Relaxed crystal structures

Sr2ScPd7P3 (I-4m2), relaxed in r2SCAN:
{"group": "I-4m2", "cell": {"a": 4.16, "c": 26.856}, "sites": [["Sr", "4e", 0, 0, 0.1648], ["Sc", "2a", 0, 0, 0], ["Pd", "2b", 0, 0, 0.5], ["Pd", "4e", 0, 0, 0.2916], ["Pd", "4f", 0, 0.5, 0.0701], ["Pd", "4f", 0, 0.5, 0.5712], ["P", "2c", 0, 0.5, 0.25], ["P", "4e", 0, 0, 0.3814]]}

Pd15P2 (R-3), relaxed in r2SCAN:
{"group": "R-3", "cell": {"a": 7.16, "c": 17.179}, "sites": [["Pd", "3a", 0, 0, 0], ["Pd", "18f", 0.0523, 0.2642, 0.1308], ["Pd", "18f", 0.4085, 0.3114, 0.0376], ["Pd", "6c", 0, 0, 0.4208], ["P", "6c", 0, 0, 0.2154]]}

Pd6Pt9P2 (R-3), relaxed in r2SCAN:
{"group": "R-3", "cell": {"a": 7.303, "c": 16.887}, "sites": [["Pt", "3a", 0, 0, 0], ["Pt", "18f", 0.0671, 0.2706, 0.13], ["Pd", "18f", 0.4106, 0.3039, 0.0369], ["Pt", "6c", 0, 0, 0.4206], ["P", "6c", 0, 0, 0.213]]}

Pd6Pt9P2 (R-3), no spin, relaxed in r2SCAN:
{"group": "R-3", "cell": {"a": 7.271, "c": 16.985}, "sites": [["Pt", "3a", 0, 0, 0], ["Pd", "18f", 0.0575, 0.259, 0.1341], ["Pt", "18f", 0.3956, 0.3101, 0.0354], ["Pt", "6c", 0, 0, 0.4205], ["P", "6c", 0, 0, 0.225]]}

Pd3Pt5P (Cmcm), no spin, relaxed in r2SCAN:
{"group": "Cmcm", "cell": {"a": 3.955, "b": 8.648, "c": 15.759}, "sites": [["Pt", "4a", 0, 0, 0], ["Pt", "8f", 0, 0.3007, 0.0553], ["Pt", "8f", 0, 0.6085, 0.1184], ["Pd", "8f", 0, 0.9107, 0.1662], ["Pd", "4c", 0, 0.221, 0.25], ["P", "4c", 0, 0.4946, 0.25]]}

Pd3Pt5 (Cmcm), no spin, relaxed in r2SCAN:
{"group": "Cmcm", "cell": {"a": 2.739, "b": 9.118, "c": 19.586}, "sites": [["Pt", "4a", 0, 0, 0], ["Pt", "8f", 0, 0.2754, 0.0616], ["Pt", "8f", 0, 0.5491, 0.1249], ["Pd", "8f", 0, 0.819, 0.1834], ["Pd", "4c", 0, 0.0862, 0.25]]}

Pd3Pt5P (Cmcm), relaxed in r2SCAN:
{"group": "Cmcm", "cell": {"a": 3.954, "b": 8.648, "c": 15.761}, "sites": [["Pt", "4a", 0, 0, 0], ["Pt", "8f", 0, 0.3007, 0.0553], ["Pt", "8f", 0, 0.6085, 0.1184], ["Pd", "8f", 0, 0.9107, 0.1662], ["Pd", "4c", 0, 0.2209, 0.25], ["P", "4c", 0, 0.4946, 0.25]]}

Pd3Pt5P (Cmcm), relaxed in PBEsol:
{"group": "Cmcm", "cell": {"a": 3.903, "b": 8.608, "c": 15.709}, "sites": [["Pt", "4a", 0, 0, 0], ["Pt", "8f", 0, 0.3, 0.0557], ["Pt", "8f", 0, 0.6067, 0.1175], ["Pd", "8f", 0, 0.9074, 0.1664], ["Pd", "4c", 0, 0.2137, 0.25], ["P", "4c", 0, 0.4922, 0.25]]}

IrPd3Pt4P (Cmcm), relaxed in PBEsol:
{"group": "Cmcm", "cell": {"a": 3.861, "b": 8.636, "c": 15.693}, "sites": [["Ir", "4a", 0, 0, 0], ["Pt", "8f", 0, 0.2965, 0.0543], ["Pt", "8f", 0, 0.5993, 0.1154], ["Pd", "8f", 0, 0.9002, 0.166], ["Pd", "4c", 0, 0.2026, 0.25], ["P", "4c", 0, 0.4857, 0.25]]}

RuPd6Pt9P2 (C2/m), relaxed in r2SCAN:
{"group": "C2/m", "cell": {"a": 8.676, "b": 3.928, "c": 15.748, "beta": 90.21}, "sites": [["Ru", "2a", 0, 0, 0], ["Pt", "2c", 0, 0, 0.5], ["Pt", "4i", 0.3025, 0, 0.0529], ["Pt", "4i", 0.3004, 0, 0.4446], ["Pt", "4i", 0.6051, 0, 0.1156], ["Pt", "4i", 0.6073, 0, 0.3813], ["Pd", "4i", 0.9077, 0, 0.1651], ["Pd", "4i", 0.908, 0, 0.3333], ["Pd", "4i", 0.2168, 0, 0.2491], ["P", "4i", 0.4922, 0, 0.2491]]}

OsPd6Pt9P2 (C2/m), relaxed in r2SCAN:
{"group": "C2/m", "cell": {"a": 8.72, "b": 3.907, "c": 15.713, "beta": 90.66}, "sites": [["Os", "2a", 0, 0, 0], ["Pt", "2c", 0, 0, 0.5], ["Pt", "4i", 0.2982, 0, 0.0524], ["Pt", "4i", 0.3, 0, 0.4447], ["Pt", "4i", 0.5993, 0, 0.1137], ["Pt", "4i", 0.6051, 0, 0.381], ["Pd", "4i", 0.9041, 0, 0.164], ["Pd", "4i", 0.9037, 0, 0.3326], ["Pd", "4i", 0.2114, 0, 0.2479], ["P", "4i", 0.4876, 0, 0.2489]]}

IrPd6Pt9P2 (C2/m), relaxed in r2SCAN:
{"group": "C2/m", "cell": {"a": 8.674, "b": 3.931, "c": 15.73, "beta": 90.52}, "sites": [["Ir", "2a", 0, 0, 0], ["Pt", "2c", 0, 0, 0.5], ["Pt", "4i", 0.298, 0, 0.0536], ["Pt", "4i", 0.3001, 0, 0.4446], ["Pt", "4i", 0.6028, 0, 0.1159], ["Pt", "4i", 0.6063, 0, 0.3813], ["Pd", "4i", 0.9068, 0, 0.1649], ["Pd", "4i", 0.9066, 0, 0.3329], ["Pd", "4i", 0.2154, 0, 0.249], ["P", "4i", 0.4907, 0, 0.2491]]}

IrPd6Pt9P2 (C2/m), relaxed in r2SCAN:
{"group": "C2/m", "cell": {"a": 8.763, "b": 3.959, "c": 15.979, "beta": 103.86}, "sites": [["Ir", "2a", 0, 0, 0], ["Pt", "2c", 0, 0, 0.5], ["Pt", "4i", 0.7307, 0, 0.0569], ["Pt", "4i", 0.4535, 0, 0.1101], ["Pt", "4i", 0.1778, 0, 0.1675], ["Pt", "4i", 0.8964, 0, 0.2329], ["Pd", "4i", 0.6142, 0, 0.278], ["Pd", "4i", 0.3343, 0, 0.3655], ["Pd", "4i", 0.6695, 0, 0.4489], ["P", "4i", 0.0685, 0, 0.3648]]}

IrPd6Pt9P2 (Cm), relaxed in r2SCAN:
{"group": "Cm", "cell": {"a": 8.622, "b": 3.958, "c": 15.724, "beta": 89.95}, "sites": [["Pt", "2a", 0, 0, 0], ["Pt", "2a", 0.0019, 0, 0.4979], ["Pt", "2a", 0.2939, 0, 0.0576], ["Pt", "2a", 0.7009, 0, 0.9432], ["Pt", "2a", 0.303, 0, 0.4424], ["Pt", "2a", 0.7006, 0, 0.5535], ["Ir", "2a", 0.6007, 0, 0.1141], ["Pt", "2a", 0.3918, 0, 0.8813], ["Pt", "2a", 0.6109, 0, 0.3797], ["Pt", "2a", 0.3922, 0, 0.6165], ["Pd", "2a", 0.9047, 0, 0.1633], ["Pd", "2a", 0.0895, 0, 0.8328], ["Pd", "2a", 0.9135, 0, 0.3308], ["Pd", "2a", 0.0893, 0, 0.6648], ["Pd", "2a", 0.2223, 0, 0.247], ["Pd", "2a", 0.7796, 0, 0.7474], ["P", "2a", 0.4999, 0, 0.247], ["P", "2a", 0.5051, 0, 0.7489]]}
